Relaxed structures: AlLa on amorphous HfSiO4

The learned potential PET-MAD made the oxide and the electrode by melting and quenching. DFT then relaxed the atoms toward forces of 0.1 eV/Å.

A periodic stack of oxide and electrode (Al23Hf19La22O76Si19), relaxed in r2SCAN:
159
Lattice="10.5 0 0 0 10.5 0 0 0 26.7157" pbc="T T T"
O 6.548 2.508 0.343
O 7.382 7.897 0.28
O 2.248 9.845 0.422
Hf 9.331 9.166 0.54
Si 9.953 2.263 0.779
O 5.229 9.545 0.977
O 5.897 5.392 1.208
O 3.862 7.11 1.21
O 0.927 1.909 1.288
O 9.964 7.504 1.257
Si 6.599 8.802 1.382
O 7.617 10.119 1.425
Hf 5.78 1.101 1.63
O 3.379 4.483 1.821
O 8.73 5.234 1.751
Si 4.382 5.763 1.847
O 3.738 1.223 1.887
O 8.827 2.371 2.001
Hf 1.744 0.201 2.11
Hf 7.183 4.028 2.079
O 10.187 10.162 2.187
Si 9.773 6.32 2.303
O 5.474 2.947 2.646
O 6.757 8.015 2.786
O 0.69 5.853 2.917
Hf 3.555 2.892 2.958
Hf 8.669 0.615 3.335
O 2.398 9.242 3.331
O 6.721 0.902 3.373
O 4.58 6.024 3.456
O 9.146 7.008 3.713
O 1.938 1.509 3.809
O 7.049 4.692 3.961
Si 7.804 7.91 4.033
O 8.276 9.379 4.456
Hf 0.722 6.18 4.858
Si 4.032 6.276 4.934
Si 2.604 8.872 4.862
O 3.864 2.488 5.019
O 9.24 1.395 5.076
O 10.136 4.447 5.123
O 2.618 5.516 5.242
O 7.013 7.117 5.194
O 3.895 7.886 5.207
Si 2.664 1.404 5.265
Si 6.742 5.504 5.306
O 1.328 8.078 5.472
O 2.994 10.312 5.64
O 5.166 5.474 5.85
La 7.401 0.268 6.488
O 1.797 2.031 6.475
Si 9.361 4.901 6.476
O 7.728 4.985 6.489
Hf 10.269 1.984 6.692
O 10.051 6.362 6.667
La 3.57 3.77 7.39
O 9.738 3.752 7.543
La 4.172 9.697 8.009
La 0.661 7.766 8.348
Al 9.778 0.177 8.739
Al 5.654 1.865 8.778
La 8.545 3.111 9.537
Al 3.487 6.818 9.644
La 6.981 7.114 9.578
Al 7.169 10.37 9.642
Al 3.386 1.671 10.1
Al 1.836 10.017 10.136
Al 0.692 1.84 10.334
La 5.037 4.33 10.796
Al 9.745 6.609 11.102
La 1.831 4.623 11.363
Al 1.675 7.824 11.697
La 4.795 9.148 11.672
La 9.495 9.828 11.916
Al 7.914 4.909 12.026
La 6.229 1.921 12.192
Al 7.513 7.385 12.785
La 2.358 1.253 13.245
La 4.718 5.958 13.199
La 10.078 2.867 13.358
Al 7.928 0.619 14.45
La 10.364 6.845 14.379
Al 4.982 0.221 14.668
Al 2.243 4.577 14.834
La 2.615 8.449 14.792
La 7.419 4.302 15.016
Al 10.344 10.267 15.205
Al 4.449 2.929 15.575
La 6.692 8.309 15.954
Al 0.06 4.267 16.312
Al 1.206 1.797 16.35
Al 4.257 5.783 16.354
Al 6.444 1.387 16.584
Al 9.078 1.934 16.588
Al 9.03 6.034 17.321
La 3.708 0.376 17.648
Al 2.762 3.693 17.599
La 1.556 6.641 17.937
La 6.459 4.255 18.113
O 6.162 6.567 19.121
La 0.016 3.261 19.471
O 6.872 9.346 19.518
O 4.228 0.325 19.998
Si 6.723 7.803 19.984
O 2.615 6.517 20.379
O 5.748 4.287 20.477
Hf 4.609 6.104 20.584
O 9.906 9.363 20.635
O 8.054 7.336 20.805
O 8.288 3.34 20.87
O 1.827 0.145 21.023
O 6.324 1.703 21.045
O 5.395 7.964 20.979
Hf 5.967 10.282 21.076
Si 3.234 0.854 21.181
O 0.111 6.881 21.183
Si 6.674 3.259 21.311
Si 9.439 7.984 21.283
O 3.067 2.419 21.527
O 1.241 4.548 21.482
Si 1.514 6.142 21.536
O 0.189 2.087 21.785
Hf 0.154 10.459 22.136
O 4.229 0.228 22.433
O 4.565 5.777 22.451
Hf 8.922 2.556 22.698
O 6.817 9.544 22.736
Hf 1.739 3.104 22.893
O 6.856 3.432 22.928
O 9.292 8.493 22.894
O 2.004 6.581 23.016
O 1.265 9.26 23.415
Si 7.854 8.807 23.69
O 10.2 3.698 23.914
Si 4.011 0.734 23.993
O 2.497 1.379 23.981
O 10.455 0.813 24.246
O 2.753 4.119 24.171
Hf 3.784 5.752 24.247
O 7.498 7.36 24.27
O 5.139 1.722 24.518
O 8.127 1.985 24.587
Hf 0.993 7.519 24.589
Si 9.031 0.72 24.981
Hf 6.431 3.101 25.033
O 8.182 9.819 24.989
O 3.782 9.993 24.995
O 5.399 4.805 25.15
Hf 1.63 10.262 25.177
Si 9.654 4.53 25.255
O 10.26 6 25.257
O 5.008 7.325 25.281
O 7.985 4.673 25.363
O 2.534 6.715 25.575
Hf 6.691 6.375 25.736
O 0.013 8.999 25.737
Hf 3.567 8.327 26.358
O 9.985 3.534 26.518
O 9.437 0.912 26.586

A periodic stack of oxide and electrode (Al23Hf19La22O76Si19), relaxed in r2SCAN:
159
Lattice="10.5 0 0 0 10.5 0 0 0 26.6977" pbc="T T T"
Hf 9.683 4.813 0.017
O 1.588 7.687 0.23
O 3.569 5.49 0.342
O 2.318 0.074 0.439
O 8.646 1.041 0.441
O 1.117 4.489 0.383
O 4.938 0.898 0.499
O 3.203 2.838 0.824
Si 2.592 4.378 0.969
O 7.237 8.944 0.969
Hf 0.978 9.409 1.207
Hf 5.427 9.509 1.171
Hf 8.354 7.422 1.477
O 9.537 3.197 1.633
Si 9.357 1.603 1.781
O 5.689 3.933 1.866
O 9.396 5.643 1.926
O 0.243 0.804 2.126
Hf 4.773 2.241 2.105
O 6.759 6.402 2.118
O 9.814 8.586 2.474
O 2.631 4.576 2.576
O 4.504 8.575 2.662
O 5.97 0.516 2.758
Si 6.288 5.056 2.885
O 8.416 1.473 3.11
O 2.148 9.659 3.145
O 3.324 1.667 3.538
Hf 9.476 4.325 3.456
O 7.551 4.386 3.627
Si 7.253 0.536 3.773
Si 3.446 8.887 3.791
O 0.843 3.006 3.86
Si 1.787 4.381 3.921
Hf 1.389 0.98 3.963
Si 9.415 8.985 4.032
O 7.875 9.549 3.964
O 5.183 5.392 4.053
O 0.64 5.504 4.106
O 2.867 7.6 4.599
O 10.384 10.134 4.632
O 9.376 7.627 4.877
Hf 4.838 1.813 4.982
O 4.194 9.841 4.979
O 2.897 4.311 5.078
O 6.703 1.129 5.179
Si 4.416 4.87 5.363
O 9.31 4.534 5.593
O 2.124 0.465 5.872
O 5.05 3.523 6.054
Hf 10.127 6.279 6.113
Si 2.905 7.139 6.166
O 4.207 6.171 6.334
Si 3.393 10.095 6.423
O 1.591 6.342 6.635
O 2.973 8.581 6.979
La 10.399 10.487 7.144
La 8.861 3.032 7.357
O 4.283 0.182 7.619
La 6.582 10.051 8.425
Al 9.671 7.873 8.614
La 4.368 2.672 8.656
La 1.255 5.325 9.11
Al 1.138 2.056 9.158
La 7.582 5.68 9.645
La 2.843 9.29 9.701
Al 4.379 6.157 9.926
Al 7.174 2.466 10.341
Al 9.823 3.233 10.648
La 9.305 10.454 10.602
Al 5.691 8.338 10.956
Al 5.298 0.611 11.066
Al 5.223 4.058 11.546
La 9.815 7.083 11.872
La 2.319 2.39 12.186
Al 1.192 9.646 12.547
Al 6.288 6.356 12.606
La 3.136 6.99 12.719
La 8.28 4.13 13.129
Al 3.865 10.091 13.144
Al 5.836 1.984 13.338
Al 1.025 4.819 13.92
La 6.745 9.193 14.016
La 9.664 1.467 14.081
Al 1.828 0.215 14.827
La 4.44 4.675 14.857
La 10.358 7.837 15.016
Al 4.175 1.286 15.395
Al 7.42 6.004 15.552
Al 1.681 2.827 15.712
Al 9.815 4.596 16.014
La 3.576 8.37 16.007
La 7.154 2.652 16.484
Al 1.78 5.572 16.682
Al 8.316 9.981 16.791
Al 6.426 7.97 17.168
Al 5.587 0.011 17.477
La 0.802 0.054 17.691
Al 5.811 5.443 17.748
La 9.389 7.103 18.115
La 3.876 2.988 18.186
La 3.85 7.389 19.227
O 0.281 1.407 19.775
O 0.376 9.352 19.947
O 7.799 5.092 20.42
O 10.227 4.057 20.459
O 9.864 6.726 20.511
O 2.163 2.97 20.648
O 4.746 3.046 20.596
Si 0.556 2.731 20.753
Hf 5.881 4.748 20.84
Si 0.033 0.198 20.941
Si 9.257 5.278 21.001
O 9.014 10.244 21.327
O 4.529 6.149 21.366
Si 3.516 2.536 21.514
O 2.582 8.306 21.537
Hf 0.536 8.07 21.591
O 3.43 0.968 21.844
O 0.043 1.802 22.028
O 0.999 10.106 22.179
O 1.275 6.253 22.458
O 9.338 5.295 22.624
O 3.546 3.465 22.819
O 6.401 4.513 22.796
Hf 3.307 6.839 22.77
O 6.746 0.52 22.904
O 7.154 8.086 22.925
Hf 8.304 9.732 23.028
Hf 2.913 9.984 23.064
O 0.855 3.776 23.223
Si 0.296 5.256 23.347
O 4.531 8.557 23.266
O 9.94 8.337 23.37
Si 5.963 8.186 23.998
Hf 0.545 1.989 24.054
O 2.161 8.086 24.327
Si 6.104 0.553 24.367
O 9.26 0.599 24.374
O 4.488 0.663 24.442
Si 3.388 3.885 24.363
O 3.121 5.494 24.359
O 1.911 0.544 24.467
Hf 6.335 4.815 24.688
O 5.672 6.761 24.75
O 0.163 5.753 24.872
O 6.476 9.499 24.906
O 2.29 2.905 25.063
O 4.79 3.615 25.129
O 7.005 1.628 25.242
Hf 0.185 7.883 25.265
O 9.734 2.726 25.47
Si 8.602 1.512 25.591
O 7.886 4.544 25.804
Hf 3.277 1.311 26.04
Hf 3.264 7.107 25.951
O 9.202 6.923 26.449
O 10.27 9.44 26.37
O 4.417 8.538 26.485

A periodic stack of oxide and electrode (Al23Hf19La22O76Si19), relaxed in r2SCAN:
159
Lattice="10.5 0 0 0 10.5 0 0 0 26.5087" pbc="T T T"
O 5.686 2.785 0.08
O 5.39 10.177 0.184
Hf 7.697 2.546 0.305
O 3.185 5.988 0.347
Hf 10.155 7.26 0.634
Hf 0.754 2.711 0.657
O 7.833 0.341 0.93
O 1.085 8.524 0.969
Si 1.973 9.869 1.024
O 5.207 7.841 1.387
O 8.648 8.158 1.395
O 9.464 2.583 1.529
Si 4.94 9.428 1.552
O 1.13 0.565 1.822
O 3.358 9.621 1.835
O 10.482 5.913 2.048
Hf 4.118 6.364 1.959
O 7.258 3.529 2.095
O 2.011 3.185 2.152
O 4.517 4.258 2.325
Hf 8.032 9.491 2.732
O 5.921 9.939 2.73
Si 3.377 3.111 2.913
Si 6.069 4.193 2.933
O 4.268 1.794 2.994
O 6.223 5.83 3.084
O 9.873 9.826 3.333
Si 0.535 0.423 3.409
O 2.962 6.921 3.429
Si 10.296 5.822 3.631
O 7.62 0.969 3.785
Hf 8.643 2.646 3.76
O 8.707 5.575 3.917
O 10.408 1.79 3.979
O 7.529 7.994 4.089
Si 7.322 6.418 4.24
O 1.805 0.025 4.31
Hf 5.57 1.006 4.264
O 6.211 3.401 4.304
O 0.498 4.497 4.319
O 3.098 3.675 4.409
O 0.474 7.114 4.358
Si 2.058 7.152 4.755
O 4.378 10.04 4.851
Si 1.845 4.274 5.225
Si 2.877 9.992 5.41
O 8.417 3.059 5.694
O 2.272 5.809 5.697
O 6.781 5.875 5.664
O 2.45 8.417 5.657
O 5.389 1.849 6.067
Hf 6.56 3.832 6.487
O 1.743 3.398 6.57
O 2.831 0.385 6.762
O 4.628 4.112 7.124
Hf 3.731 2.262 7.216
La 9.972 2.571 7.578
La 7.134 7.552 7.553
La 2.612 5.458 8.225
Al 8.42 5.018 8.798
Al 6.197 1.156 8.919
Al 8.531 10.371 8.9
La 3.235 10.052 9.231
Al 4.905 7.252 9.555
La 5.329 4.021 9.741
Al 2.277 2.59 9.916
La 10.078 7.818 9.928
Al 0.386 0.574 10.245
Al 0.366 4.5 10.388
Al 7.399 6.256 10.914
Al 2.59 7.13 11.011
La 8.444 2.461 11.135
La 6.533 9.489 11.405
Al 2.948 4.526 11.933
Al 4.978 6.498 12.018
Al 1.685 9.399 12.174
La 4.109 1.457 12.541
Al 9.573 10.006 12.502
La 0.933 2.119 13.016
La 0.238 6.181 13.061
La 6.29 4.322 13.637
La 7.834 7.897 14.047
La 3.652 7.811 14.495
Al 2.944 4.027 14.678
Al 0.536 9.128 14.67
Al 5.61 10.345 14.875
La 8.605 1.248 15.269
Al 8.988 4.653 15.324
Al 4.82 2.303 15.708
Al 0.732 3.361 16.113
Al 4.601 5.005 16.446
Al 6.994 6.096 16.543
La 2.39 0.52 16.606
La 1.671 6.52 16.637
Al 6.919 3.501 16.766
Al 6.016 8.552 16.755
La 6.023 0.789 18.195
La 8.918 7.914 18.328
La 2.802 3.17 18.472
La 9.529 4.308 18.627
O 2.524 6.757 18.992
La 4.886 6.662 19.263
O 0.007 9.153 19.396
Si 1.061 6.461 19.724
O 1.121 4.767 20.031
O 5.64 10.072 20.418
O 8.291 10.077 20.394
O 7.12 7.733 20.52
O 2.736 0.127 20.714
Si 9.935 9.861 20.698
O 0.18 0.799 20.91
O 8.734 3.807 20.851
O 6.123 5.243 20.923
Si 7.025 9.267 21.026
Si 4.126 9.872 21.126
O 2.019 2.703 21.154
O 3.993 8.26 21.2
Hf 7.987 5.839 21.265
Si 1.673 1.168 21.428
O 1.449 6.827 21.445
O 3.502 5.186 21.912
Hf 1.52 4.638 22.026
O 10.02 8.983 22.058
Si 8.538 3.005 22.248
O 7.769 1.614 22.32
O 5.349 2.547 22.365
O 4.357 0.021 22.588
Hf 5.262 4.463 22.608
O 6.819 9.454 22.635
O 10.136 5.509 22.708
Hf 3.442 7.223 22.891
O 9.989 2.72 22.961
O 7.655 4.24 23.019
O 8.187 7.019 22.968
O 1.596 0.989 23.125
Hf 0.244 7.473 23.086
Hf 6.115 0.992 23.254
O 5.274 6.409 23.379
O 1.979 8.664 23.44
O 1.695 3.51 23.807
Si 0.717 2.213 23.908
O 2.033 6.09 23.878
Hf 6.617 7.749 24.068
O 4.428 8.536 24.305
Hf 3.173 10.088 24.305
Hf 8.724 5.42 24.451
O 4.419 4.038 24.592
O 4.47 1.313 24.685
O 7.137 1.084 25.128
O 10.03 6.962 25.106
O 0.319 1.791 25.388
Hf 2.478 4.791 25.408
O 7.327 8.963 25.445
Si 4.435 2.691 25.579
O 8.396 3.956 25.722
O 2.319 10.344 26.051
O 2.954 2.891 26.242
Si 6.943 10.32 26.175
O 0.762 4.485 26.311

A periodic stack of oxide and electrode (Al23Hf19La22O76Si19), relaxed in r2SCAN:
159
Lattice="10.5 0 0 0 10.5 0 0 0 26.0709" pbc="T T T"
Hf 3.413 5.262 0.047
Si 10.188 1.786 0.237
O 5.394 5.848 0.315
O 0.319 0.283 0.359
O 8.57 1.681 0.365
O 1.359 4.868 0.436
O 3.392 10.44 0.401
Hf 4.223 1.852 0.721
O 8.992 6.176 0.753
Hf 0.423 6.65 0.787
O 7.234 3.813 1.07
O 6.745 7.884 1.075
O 9.73 8.594 1.303
O 6.028 1.609 1.394
Si 7.495 2.274 1.422
O 0.146 2.622 1.547
O 1.672 8.801 1.548
Si 0.309 9.751 1.598
Si 3.196 9.418 1.685
Hf 7.376 5.623 1.782
O 4.302 8.304 1.912
O 3.42 5.197 2.078
O 3.166 2.544 2.316
Hf 1.481 3.997 2.369
O 0.8 6.123 2.673
O 8.155 1.812 2.926
O 0.161 0.058 2.978
O 5.718 6.176 3.046
O 3.236 10.329 3.034
Hf 5.947 8.303 3.107
O 6.689 10.138 3.13
O 8.231 4.618 3.241
Si 4.316 5.444 3.436
O 7.888 7.399 3.433
Hf 10.356 2.223 3.807
Si 7.369 0.791 3.993
O 4.701 4.012 4.096
O 1.86 4.419 4.444
O 3.466 6.472 4.368
Hf 2.912 2.506 4.474
O 10.355 8.114 4.503
Si 3.546 9.818 4.591
Hf 1.516 6.428 4.67
Si 8.911 7.418 4.661
O 4.84 8.858 4.669
Si 8.502 4.584 4.795
O 8.476 10.444 4.935
O 6.509 1.702 4.994
Hf 0.354 10.148 5.021
O 1.28 1.447 5.135
O 2.155 9.119 5.095
O 9.417 5.924 5.155
O 3.844 0.719 5.337
O 9.413 3.349 5.284
O 7.165 4.794 5.699
Hf 5.711 3.337 5.87
O 8.078 8.051 5.957
O 3.755 3.215 6.292
Si 8.335 9.617 6.386
O 1.306 6.281 6.648
O 9.895 9.813 6.88
O 7.264 10.203 7.377
La 4.918 0.439 7.589
La 10.154 4.779 7.575
La 3.2 4.941 7.86
La 6.908 6.215 7.917
La 1.136 8.255 8.531
Al 6.277 3.179 8.736
Al 4.235 7.961 8.835
La 8.77 0.952 8.979
Al 1.158 2.723 9.566
Al 3.885 2.618 10.033
Al 9.308 6.864 10.169
Al 0.988 5.42 10.324
Al 5.154 5.012 10.377
Al 6.024 1.097 10.567
La 6.544 8.216 11.011
Al 3.219 6.857 11.064
Al 9.876 9.308 11.345
La 8.363 4.088 11.405
La 2.861 10.486 11.422
Al 10.484 1.48 11.555
Al 5.317 2.905 12.312
La 2.391 3.906 12.797
Al 5.228 5.748 12.847
La 0.648 6.878 13.063
La 7.617 0.553 13.313
Al 4.294 1.274 14.238
La 4.43 8.427 14.324
La 8.026 7.383 14.37
Al 9.571 4.437 14.583
La 0.73 1.135 14.664
La 6.315 3.982 15.056
Al 3.41 5.647 15.451
Al 3.265 2.846 16.137
Al 1.093 4.297 16.349
Al 9.015 10.17 16.391
Al 3.179 10.461 16.4
Al 8.939 2.522 16.48
La 1.113 7.905 16.554
Al 6.688 8.958 16.715
Al 5.65 6.526 16.92
La 5.909 1.425 17.32
La 8.78 5.576 17.513
La 1.36 1.519 18.572
La 3.555 4.642 18.761
La 4.246 8.829 18.913
O 0.158 7.838 19.128
Si 1.731 7.169 19.481
O 6.757 0.913 19.746
O 4.907 2.753 19.813
O 8.595 9.384 19.787
Si 10.14 9.064 20.096
O 0.58 10.354 20.051
O 1.328 5.761 20.242
O 2.102 3.123 20.37
O 3.047 0.537 20.562
Si 6.221 2.242 20.599
O 2.424 8.236 20.562
Si 7.4 10.134 20.563
O 6.155 9.043 20.696
O 7.445 3.267 20.787
Hf 3.534 2.125 21.617
O 10.437 8.551 21.639
O 3.663 4.692 21.724
Hf 1.355 4.473 21.75
Hf 1.915 9.87 21.806
O 7.821 0.188 21.994
O 5.571 1.795 22.044
O 5.123 7.027 22.003
Si 6.197 8.239 22.164
O 9.24 5.443 22.25
O 7.734 7.826 22.345
O 10.289 3.184 22.382
Hf 7.924 3.967 22.551
Si 4.723 5.551 22.613
O 0.699 0.623 22.835
Hf 9.563 7.238 22.848
O 6.102 4.789 22.928
O 2.137 2.879 23.042
O 1.259 6.218 23.037
O 5.643 9.407 23.178
Si 0.653 2.145 23.325
O 2.587 8.54 23.413
Hf 6.934 0.765 23.72
O 7.828 2.499 23.8
O 3.744 5.983 23.94
Si 2.375 7.004 23.918
Hf 4.073 9.89 24.372
O 5.157 0.983 24.823
O 7.026 7.234 24.802
O 9.921 7.611 24.758
O 0.212 2.333 24.883
O 7.922 10.018 24.911
O 4.586 8.198 25.343
O 2.103 6.976 25.516
O 3.802 3.422 25.732
Hf 8.383 8.377 25.795
Si 5.806 7.317 25.851

A periodic stack of oxide and electrode (Al23Hf19La22O76Si19), relaxed in r2SCAN:
159
Lattice="10.5 0 0 0 10.5 0 0 0 27.5973" pbc="T T T"
Hf 8.474 5.875 0.042
O 10.276 2.487 0.091
O 4.482 7.932 0.317
O 9.603 10.064 0.858
Si 5.816 3.486 0.954
O 4.33 4.213 1.018
O 6.951 4.638 0.964
Hf 0.941 6.177 1.46
Hf 9.972 1.401 1.627
O 3.071 6.183 1.579
Si 1.651 9.464 1.575
O 9.533 5.124 1.692
O 7.846 7.167 1.697
Si 4.588 8.609 1.846
Hf 7.886 9.23 1.875
O 3.202 9.415 2.001
O 5.928 9.481 2.024
O 1.779 4.073 2.101
O 0.771 8.206 2.14
Si 3.251 4.678 2.169
O 1.162 0.387 2.256
O 8.069 1.1 2.344
O 5.913 2.627 2.316
Hf 7.751 5.587 3.087
O 4.608 7.559 3.066
Si 7.22 2.213 3.214
O 10.478 2.346 3.313
O 8.046 3.592 3.46
Hf 0.146 4.5 3.476
O 8.952 8.901 3.507
O 1.238 6.254 3.649
O 3.873 4.635 3.691
O 3.398 1.129 4.172
Hf 1.431 1.246 4.237
O 9.297 6.061 4.223
Hf 10.491 7.862 4.156
O 6.39 5.946 4.463
O 1.411 9.439 4.514
O 6.64 1.536 4.554
Hf 4.617 6.62 4.718
O 1.73 3.404 4.814
Si 3.143 4.092 5.155
Hf 4.86 1.397 5.362
O 4.198 3.142 5.921
O 3.229 5.532 5.886
O 0.713 0.735 6.039
O 4.403 8.024 6.12
Si 1.011 9.642 6.103
O 10.388 8.46 6.231
O 4.646 0.097 6.814
Si 3.926 9.198 7.139
O 2.273 9.347 7.108
La 3.602 6.235 8.231
La 9.108 7.467 8.443
O 4.137 8.662 8.648
La 8.426 3.083 9.441
Al 6.275 5.357 9.755
La 1.869 9.234 9.897
La 4.051 2.408 10.104
Al 0.805 1.689 10.26
La 5.971 8.596 10.346
La 0.808 5.106 10.438
Al 9.189 10.355 10.646
Al 3.986 5.5 11.144
Al 9.933 7.852 11.399
Al 6.964 1.114 11.46
Al 8.281 5.72 11.716
Al 6.27 3.728 12.026
Al 2.288 0.931 12.413
La 9.534 2.631 12.789
Al 5.855 6.346 12.776
La 3.209 7.99 12.991
Al 0.217 9.767 13.038
La 7.435 8.971 13.275
La 3.459 4.163 13.947
La 5.021 1.402 14.02
La 10.425 6.618 14.326
Al 1.333 2.002 14.902
La 7.225 4.601 15.145
La 2.537 9.729 15.456
La 8.914 0.535 15.589
Al 5.237 7.184 15.568
Al 10.199 3.667 15.99
Al 2.621 6.513 15.988
Al 8.043 7.838 16.108
Al 5.826 9.706 16.373
Al 3.378 2.283 16.736
Al 6.203 1.874 16.974
Al 9.253 5.806 17.432
Al 1.02 1.302 17.713
La 5.072 4.684 17.872
Al 3.73 7.855 17.877
La 0.291 8.694 17.974
La 1.742 4.694 18.373
Al 7.406 10.486 18.453
La 8.783 2.804 18.82
La 6.706 7.502 18.835
La 4.032 0.321 19.049
O 5.86 5.499 20.335
O 10.246 8.974 20.387
O 8.169 7.128 20.842
Hf 0.542 0.324 20.899
O 2.422 0.989 20.978
O 9.77 1.85 21.249
Hf 4.156 4.661 21.177
O 8.255 3.965 21.347
Si 9.583 7.828 21.31
O 4.267 2.745 21.532
O 2.404 5.432 21.515
O 0.126 6.618 21.474
Hf 7.228 5.598 21.811
Si 3.475 1.456 22.117
Si 9.468 3.182 22.11
O 0.299 4.074 22.109
O 4.512 0.221 22.284
Si 0.995 5.534 22.288
O 9.237 8.538 22.727
O 0.8 10.196 22.82
O 5.429 5.403 22.887
O 6.594 8.602 23.005
O 7.225 1.057 23.42
O 2.713 1.758 23.5
O 7.972 6.385 23.523
Si 7.972 7.992 23.554
O 8.955 2.989 23.657
Hf 5.76 10.28 23.711
O 1.075 5.912 23.841
O 3.626 4.057 23.965
Si 7.509 2.362 24.319
O 6.356 3.514 24.276
Si 5.133 4.605 24.306
Si 0.968 9.921 24.386
Si 2.693 2.899 24.64
O 1.168 3.26 24.909
O 2.53 9.963 24.862
O 0.423 8.448 25.017
O 5.249 1.066 25.134
O 8.121 8.622 25.092
O 10.477 0.321 25.395
O 5.481 8.933 25.551
O 4.927 5.314 25.738
Hf 0.843 6.491 25.683
O 8.111 2.158 25.79
Hf 9.955 2.984 25.841
O 2.783 7.339 25.901
O 3.363 2.55 26.074
O 9.611 4.942 26.169
Si 6.856 8.36 26.215
Si 4.635 1.625 26.5
Hf 3.423 9.277 26.451
O 6.996 6.829 26.624
Hf 9.732 9.302 26.587
O 1.779 5.385 27.116
Hf 3.709 6.089 27.144
O 10.038 7.308 27.209
O 5.737 2.543 27.266
O 7.637 9.272 27.321
O 4.117 0.388 27.378
O 1.584 9.416 27.535

A periodic stack of oxide and electrode (Al23Hf19La22O76Si19), relaxed in r2SCAN:
159
Lattice="10.5 0 0 0 10.5 0 0 0 25.9585" pbc="T T T"
O 4.865 3.629 0.147
Si 3.282 4.01 0.148
O 6.694 5.403 0.106
O 2.844 5.588 0.127
Si 5.905 6.827 0.221
O 2.7 8.301 0.16
Si 2.482 9.916 0.177
Si 6.485 3.807 0.312
Si 9.979 0.119 0.749
O 10.276 6.765 0.729
O 6.895 7.956 0.723
O 6.376 0.252 0.772
O 3.63 0.158 1.043
Si 3.075 6.936 1.009
O 1.119 10.27 1.082
O 4.668 6.836 1.307
O 9.159 9.435 1.377
O 2.719 3.362 1.527
O 10.174 4.237 1.588
O 9.992 1.429 1.729
O 7.245 3.359 1.655
Si 5.089 0.303 1.786
Hf 7.462 9.027 2.284
O 2.165 6.887 2.353
Hf 8.965 3.089 2.598
Hf 10.424 5.931 2.557
O 5.076 1.596 2.723
O 5.325 9.49 2.722
O 8.591 7.274 3.042
Hf 1.094 0.846 3.072
Si 2.779 3.61 3.117
O 7.833 0.315 3.276
O 1.639 4.668 3.552
O 2.538 2.09 3.734
O 4.18 3.991 3.842
O 9.204 4.757 3.819
O 10.378 2.015 4.163
O 4.58 6.71 4.288
O 1.049 9.935 4.288
O 7.874 2.646 4.432
Hf 2.575 6.385 4.399
O 6.821 8.468 4.355
Si 7.845 7.23 4.485
Hf 4.573 1.835 4.642
O 0.543 6.848 4.582
Si 7.667 1.039 4.673
Hf 4.73 8.721 4.675
O 7.083 5.878 4.933
O 3.671 0.052 5.093
O 6.246 0.827 5.444
O 2.908 8.131 5.464
Hf 8.302 4.325 5.637
Hf 5.158 5.075 5.607
O 8.864 0.601 5.738
O 8.828 7.783 5.677
Si 10.123 1.674 5.777
Si 10.284 7.083 6.027
O 2.973 5.366 6.095
Hf 1.995 9.822 6.148
O 4.266 3.001 6.263
O 1.023 1.149 6.404
O 9.73 3.043 6.535
O 9.866 5.641 6.63
O 0.654 8.189 6.877
La 7.111 9.147 7.232
La 2.195 3.377 7.302
La 6.127 2.656 7.83
La 3.434 7.094 7.887
Al 6.364 5.814 8.291
La 9.264 4.442 8.871
Al 3.524 10.059 9.052
Al 8.69 0.754 9.192
La 0.42 8.827 9.364
Al 4.215 4.645 9.62
Al 8.137 7.267 9.66
Al 6.077 0.277 9.92
Al 3.986 2.015 10.015
Al 5.626 8.174 10.197
Al 1.503 4.75 10.349
La 0.914 1.613 10.938
Al 7.657 2.207 11.114
Al 10.083 6.604 11.556
La 6.525 5.293 11.686
La 8.194 9.456 11.93
Al 3.485 3.688 12.013
Al 9.347 3.955 12.024
La 3.124 7.07 11.97
La 4.498 0.481 12.914
Al 6.017 7.79 13.583
Al 6.917 2.324 13.811
La 10.039 1.526 13.861
La 1.109 4.591 13.906
La 0.834 8.806 13.979
Al 8.652 6.971 14.092
Al 8.448 4.343 14.661
La 4.824 4.596 14.846
Al 2.277 1.63 15.406
La 7.677 9.897 15.503
Al 4.521 8.572 15.55
Al 2.416 6.774 15.846
Al 6.733 6.872 16.13
Al 4.645 1.202 16.477
La 10.023 1.965 16.993
La 9.927 6.176 17.053
La 6.815 3.47 17.172
La 2.36 9.641 17.499
Al 4.449 6.752 17.597
La 2.862 3.843 17.962
La 6.116 9.571 18.337
O 8.687 4.392 18.836
O 9.693 1.71 19.401
O 8.852 7.088 19.375
O 1.719 2.526 19.772
Si 8.172 5.593 19.773
Hf 10.437 3.617 19.953
O 6.615 5.602 20.032
O 7.423 0.749 20.441
O 3.621 4.076 20.501
Si 8.932 1.318 20.78
O 5.824 2.789 20.894
Si 9.574 7.194 20.889
O 0.627 7.503 21.033
Si 2.521 3.058 21.085
O 9.218 5.547 21.117
Hf 5.407 4.708 21.32
O 8.882 2.855 21.432
O 5.08 0.262 21.538
Si 6.258 1.359 21.45
O 1.257 3.985 21.691
O 9.661 0.324 21.799
O 8.65 8.142 21.79
O 2.961 2.013 22.223
O 1.732 9.922 22.265
O 6.191 7.759 22.431
O 4.282 5.947 22.497
Hf 1.649 7.886 22.701
O 6.792 4.589 22.768
Hf 3.575 0.177 22.881
O 7.042 1.639 22.891
O 3.663 8.425 23.013
Si 7.629 8.172 23.076
Si 4.844 7.28 23.197
Hf 8.179 3.445 23.326
Hf 0.22 0.23 23.467
O 0.048 2.241 23.583
Hf 0.99 3.973 23.702
O 1.186 6.136 23.691
O 7.487 9.606 23.784
O 0.207 8.524 23.924
O 8.186 7.115 24.144
O 9.618 4.676 24.211
O 4.89 0.472 24.334
O 2.177 0.042 24.678
Hf 6.732 0.643 24.741
O 2.494 3.42 24.84
Hf 9.987 6.709 24.801
O 5.184 7.154 24.762
O 7.189 2.832 25.104
O 9.586 0.384 25.191
